Relaxed structures: Pm-3m TiRe(110) on Pm-3m TiTc(110)

1 cell of TiRe(110) on 1 of TiTc(110), with [001] along [001]; the film is strained by −0.3% and −0.3% in the plane and +0.5% along its normal. The learned potential PET-MAD placed the film on the substrate, for up to three pairs of terminations. DFT then relaxed up to 6 Å on each side of the interface, with the rest of the substrate held and the rest of the film rigid, and the same atoms of each slab alone.

The interface (6 Re, 6 Tc and 12 Ti atoms), relaxed in r2SCAN+rVV10:
24
Lattice="3.088 0 0 0 4.3672 0 0 0 38.4" pbc="T T F"
Ti 0.002 2.178 7.241
Tc 1.546 4.365 7.18
Tc 1.547 2.183 9.309
Ti 0.004 4.366 9.328
Ti 3.086 2.183 11.488
Tc 1.544 4.367 11.485
Tc 1.544 2.183 13.644
Ti 3.088 0 13.654
Tc 1.545 0 15.841
Ti 0.001 2.184 15.811
Ti 0.002 0 17.933
Tc 1.546 2.184 18.104
Re 0.003 2.184 20.204
Ti 1.547 0.001 20.36
Re 0.004 0 22.482
Ti 1.547 2.184 22.489
Ti 1.548 0 24.672
Re 0.004 2.184 24.692
Re 0.005 0 26.868
Ti 1.548 2.184 26.877
Ti 1.551 4.366 29.031
Re 0.006 2.182 29.093
Ti 1.551 2.182 31.236
Re 0.005 4.362 31.155

The strained slab of Pm-3m TiRe(110) alone (6 Re and 6 Ti atoms), relaxed in r2SCAN+rVV10:
12
Lattice="3.088 0 0 0 4.3672 0 0 0 24" pbc="T T F"
Re 0.01 2.184 6.531
Ti 1.554 0.001 6.57
Re 0.009 0 8.7
Ti 1.553 2.184 8.707
Ti 1.552 0.001 10.903
Re 0.008 2.184 10.902
Re 0.008 0 13.089
Ti 1.551 2.184 13.098
Re 0.009 2.183 15.314
Ti 1.554 4.366 15.252
Re 0.009 4.363 17.376
Ti 1.554 2.182 17.456
